Relaxed crystal structures

HfGeSi (Cmcm), relaxed in r2SCAN:
{"group": "Cmcm", "cell": {"a": 3.732, "b": 14.754, "c": 3.703}, "sites": [["Hf", "4c", 0, 0.1024, 0.25], ["Ge", "4c", 0, 0.7497, 0.25], ["Si", "4c", 0, 0.4482, 0.25]]}

Hf3Ge2B4 (P-3m1), relaxed in r2SCAN:
{"group": "P-3m1", "cell": {"a": 3.139, "c": 13.528}, "sites": [["Hf", "1a", 0, 0, 0], ["Hf", "2c", 0, 0, 0.2551], ["B", "2d", "1/3", "2/3", 0.1288], ["B", "2d", "1/3", "2/3", 0.8704], ["Ge", "2d", "1/3", "2/3", 0.4199]]}

Hf3GeB4 (P-6m2), relaxed in r2SCAN:
{"group": "P-6m2", "cell": {"a": 3.15, "c": 11.251}, "sites": [["Hf", "1a", 0, 0, 0], ["Hf", "2g", 0, 0, 0.305], ["B", "2h", "1/3", "2/3", 0.1548], ["B", "2i", "2/3", "1/3", 0.1556], ["Ge", "1d", "1/3", "2/3", 0.5]]}

Hf3GeB4 (P-6m2), relaxed in PBEsol:
{"group": "P-6m2", "cell": {"a": 3.136, "c": 11.178}, "sites": [["Hf", "1a", 0, 0, 0], ["Hf", "2g", 0, 0, 0.3046], ["B", "2h", "1/3", "2/3", 0.1545], ["B", "2i", "2/3", "1/3", 0.1554], ["Ge", "1d", "1/3", "2/3", 0.5]]}

Hf4GeB6 (P-6m2), relaxed in r2SCAN:
{"group": "P-6m2", "cell": {"a": 3.147, "c": 14.723}, "sites": [["Hf", "2g", 0, 0, 0.1184], ["Hf", "2g", 0, 0, 0.3508], ["B", "1c", "1/3", "2/3", 0], ["B", "1e", "2/3", "1/3", 0], ["B", "2h", "1/3", "2/3", 0.2363], ["B", "2i", "2/3", "1/3", 0.237], ["Ge", "1d", "1/3", "2/3", 0.5]]}

Hf3GeB4 (R-3m), relaxed in r2SCAN:
{"group": "R-3m", "cell": {"a": 3.149, "c": 33.899}, "sites": [["Hf", "3a", 0, 0, 0], ["Hf", "6c", 0, 0, 0.1011], ["B", "6c", 0, 0, 0.3845], ["B", "6c", 0, 0, 0.2817], ["Ge", "3b", 0, 0, 0.5]]}

Hf2GeB2 (P-6m2), relaxed in r2SCAN:
{"group": "P-6m2", "cell": {"a": 3.166, "c": 7.739}, "sites": [["Hf", "2g", 0, 0, 0.2169], ["B", "1c", "1/3", "2/3", 0], ["B", "1e", "2/3", "1/3", 0], ["Ge", "1d", "1/3", "2/3", 0.5]]}

Hf3GeSi5 (Cmcm), relaxed in r2SCAN:
{"group": "Cmcm", "cell": {"a": 11.019, "b": 14.68, "c": 3.663}, "sites": [["Hf", "4c", 0, 0.1059, 0.25], ["Hf", "8g", 0.3298, 0.1073, 0.25], ["Si", "4c", 0, 0.7504, 0.25], ["Si", "8g", 0.333, 0.7496, 0.25], ["Ge", "4c", 0, 0.4396, 0.25], ["Si", "8g", 0.3343, 0.4472, 0.25]]}

Hf2GeB2 (P63/mmc), relaxed in r2SCAN:
{"group": "P6_3/mmc", "cell": {"a": 3.167, "c": 15.473}, "sites": [["Hf", "4e", 0, 0, 0.1084], ["B", "4f", "1/3", "2/3", 0.9992], ["Ge", "2c", "1/3", "2/3", 0.25]]}

Hf3GeSi5 (Cmcm), relaxed in PBEsol:
{"group": "Cmcm", "cell": {"a": 11.016, "b": 14.419, "c": 3.654}, "sites": [["Hf", "4c", 0, 0.1037, 0.25], ["Hf", "8g", 0.3321, 0.1038, 0.25], ["Ge", "4c", 0, 0.7496, 0.25], ["Si", "8g", 0.3293, 0.7499, 0.25], ["Si", "4c", 0, 0.4454, 0.25], ["Si", "8g", 0.3338, 0.4453, 0.25]]}

Hf3GeSi5 (F222), relaxed in r2SCAN:
{"group": "F222", "cell": {"a": 8.653, "b": 15.182, "c": 8.907}, "sites": [["Hf", "4a", 0, 0, 0], ["Hf", "8f", 0, 0.3325, 0], ["Hf", "4d", 0.25, 0.25, 0.75], ["Hf", "8i", 0.25, 0.0843, 0.25], ["Ge", "8e", 0.3396, 0, 0], ["Si", "16k", 0.3469, 0.3321, 0.0005], ["Si", "8j", 0.0956, 0.25, 0.25], ["Si", "16k", 0.5945, 0.0855, 0.2539]]}
